Computed properties of Ca2InPO2 (I4/mmm)

This crystal was derived from Mg2ScPO2 (I4/mmm; itself a randomly generated crystal) by replacing Sc by In, then replacing Mg by Ca.

PBEsol: plane-wave DFT (VASP), gave the structure
MACE-MPA-0: machine-learned potential, relaxed for itself

Computing times, on virtual CPUs of a shared server
Method | k-points | One run
PBEsol (VASP) | 10×10×10 | 2.5 min on 1 CPU
MACE-MPA-0 | n/a | under 1 s on 1 CPU
One run is the wall time to compute the 6-atom cell from scratch, at fixed geometry with those k-points, plus any analysis of its bands, orbitals and charges, which differs between methods.

A machine-learned potential finds that this structure, once disturbed, distorts and gains at least 146 meV per atom. The formation energy's elemental references include orthorhombic P.

The crystal is tetragonal (I4/mmm). Its primitive cell in extended XYZ format, in Å:
6
Lattice="0 -4.3485 0 -4.3485 0 0 2.1742 -2.1742 -5.5323" pbc="T T T"
O -2.174 -2.174 -2.109
O 0 -4.348 -3.423
Ca 0 -2.174 -2.766
Ca -2.174 -4.348 -2.766
P 0 0 0
In -2.174 -2.174 0

Ca has 4 O at 2.27 and 4 P at 3.52 Å; In has 2 O at 2.11 and 4 P at 3.07 Å.

Property | PBEsol | MACE-MPA-0
Band gap (eV) | 0.11 | n/a
Formation energy (eV/atom) | −1.758 | −1.749
Volume per atom (Å³) | 17.44 | 17.76

At 0 K, MACE-MPA-0 finds it unstable, with imaginary vibration at the zone centre (down to 157i cm⁻¹).